Relaxed structures: Sc2GaBi3

One point defect at a time was put into Sc2GaBi3: Bi vacancy (7-fold site); Bi vacancy (6-fold site); Ga interstitial. The perfect cell has 24 atoms. Its lattice was held, and the atoms relaxed.

A neutral Bi vacancy (7-fold site) in Sc2GaBi3 (P-6m2), 24-atom cell, relaxed in PBE (GPAW):
{"group": "P3m1", "cell": {"a": 9.3, "c": 9.201}, "sites": [["Bi", "1a", 0, 0, 0.3641], ["Bi", "1b", "1/3", "2/3", 0.0161], ["Bi", "3d", 0.0093, 0.5046, 0.3235], ["Bi", "3d", 0.333, 0.1665, 0.9886], ["Bi", "3d", 0.5018, 0.0036, 0.6702], ["Ga", "1c", "2/3", "1/3", 0.4965], ["Ga", "3d", 0.1649, 0.3297, 0.5047], ["Sc", "1c", "2/3", "1/3", 0.1811], ["Sc", "1c", "2/3", "1/3", 0.8177], ["Sc", "3d", 0.1566, 0.3133, 0.1773], ["Sc", "3d", 0.1746, 0.3491, 0.819]]}

A neutral Bi vacancy (6-fold site) in Sc2GaBi3 (P-6m2), 24-atom cell, relaxed in PBE (GPAW):
{"group": "P-6m2", "cell": {"a": 9.3, "c": 9.201}, "sites": [["Bi", "2h", "1/3", "2/3", 0.3322], ["Bi", "3j", 0.1643, 0.3287, 0], ["Bi", "6n", 0.3412, 0.1706, 0.3129], ["Ga", "1b", 0, 0, 0.5], ["Ga", "3k", 0.5045, 0.009, 0.5], ["Sc", "2g", 0, 0, 0.1834], ["Sc", "6n", 0.0168, 0.5084, 0.1865]]}

A neutral Ga interstitial in Sc2GaBi3 (P-6m2), 24-atom cell, relaxed in PBE (GPAW):
{"group": "Amm2", "cell": {"a": 9.201, "b": 9.3, "c": 16.108}, "sites": [["Bi", "2a", 0, 0, 0.0185], ["Bi", "2a", 0, 0, 0.4838], ["Bi", "4c", 0.3228, 0, 0.8171], ["Bi", "4c", 0.325, 0, 0.3386], ["Bi", "4d", 0, 0.2461, 0.2306], ["Bi", "8f", 0.3232, 0.2417, 0.0757], ["Ga", "2a", 0, 0, 0.8388], ["Ga", "2b", 0.5, 0, 0.1701], ["Ga", "2b", 0.5, 0, 0.6463], ["Ga", "4e", 0.5, 0.2403, 0.9106], ["Sc", "4c", 0.1813, 0, 0.6504], ["Sc", "4c", 0.1918, 0, 0.1724], ["Sc", "8f", 0.1806, 0.2406, 0.9084]]}
